Relaxed surfaces of AsCu3 (Pmmn)

Miller indices refer to the conventional cell with roughly a = 5.2 Å, b = 4.2 Å, c = 4.6 Å. A slab's termination, or an adsorbate's site, needn't be the most stable one. Unless it was free, the lattice is the bulk crystal's, which may come from another functional.

A (100) slab (12 As and 36 Cu atoms), relaxed in r2SCAN with the first 16 atoms held:
48
Lattice="4.6425 0 0 0 8.4681 0 0 0 28.5054" pbc="T T F"
Cu 0.705 1.059 12.313
Cu 3.938 3.176 12.29
Cu 0.705 5.293 12.313
Cu 3.938 7.41 12.29
Cu 3.089 1.059 13.606
As 1.516 3.176 13.606
Cu 3.089 5.293 13.606
As 1.516 7.41 13.606
Cu 0.705 1.059 14.899
Cu 3.938 3.176 14.923
Cu 0.705 5.293 14.899
Cu 3.938 7.41 14.923
As 3.126 1.059 16.216
Cu 1.554 3.176 16.216
As 3.126 5.293 16.216
Cu 1.554 7.41 16.216
As 0.642 1.059 7.218
As 0.642 5.293 7.218
Cu 4.04 3.176 7.386
Cu 4.04 7.41 7.386
Cu 3.015 1.059 8.297
Cu 3.015 5.293 8.297
Cu 1.633 3.176 8.401
Cu 1.633 7.41 8.401
Cu 0.756 1.059 9.686
Cu 0.756 5.293 9.686
Cu 3.852 3.176 9.785
Cu 3.852 7.41 9.785
Cu 1.518 3.176 10.943
Cu 1.518 7.41 10.943
As 3.071 1.059 11.022
As 3.071 5.293 11.022
Cu 3.926 3.176 17.548
Cu 3.926 7.41 17.548
Cu 0.718 1.059 17.575
Cu 0.718 5.293 17.575
As 1.586 3.176 18.715
As 1.586 7.41 18.715
Cu 3.244 1.059 19.047
Cu 3.244 5.293 19.047
Cu 0.979 1.059 20.341
Cu 4.327 3.176 20.26
Cu 0.979 5.293 20.341
Cu 4.327 7.41 20.26
Cu 2.099 3.176 21.181
Cu 2.099 7.41 21.181
As 3.353 1.059 21.517
As 3.353 5.293 21.517

A (001) slab (6 As and 18 Cu atoms), relaxed in r2SCAN:
24
Lattice="4.2341 0 0 0 5.2195 0 0 0 26.5321" pbc="T T F"
As 3.176 1.305 7.076
Cu 3.176 3.915 7.236
Cu 1.059 0.027 7.87
Cu 1.059 2.583 7.87
Cu 3.176 0.038 9.332
Cu 3.176 2.572 9.332
As 1.059 3.915 10.117
Cu 1.059 1.305 10.166
Cu 3.176 3.915 11.704
As 3.176 1.305 11.757
Cu 1.059 0.002 12.548
Cu 1.059 2.608 12.548
Cu 3.176 2.612 13.984
Cu 3.176 5.218 13.984
Cu 1.059 1.305 14.828
As 1.059 3.915 14.775
As 3.176 1.305 16.415
Cu 3.176 3.915 16.367
Cu 1.059 2.648 17.2
Cu 1.059 5.182 17.2
Cu 3.176 2.637 18.662
Cu 3.176 5.192 18.662
Cu 1.059 1.305 19.296
As 1.059 3.915 19.456
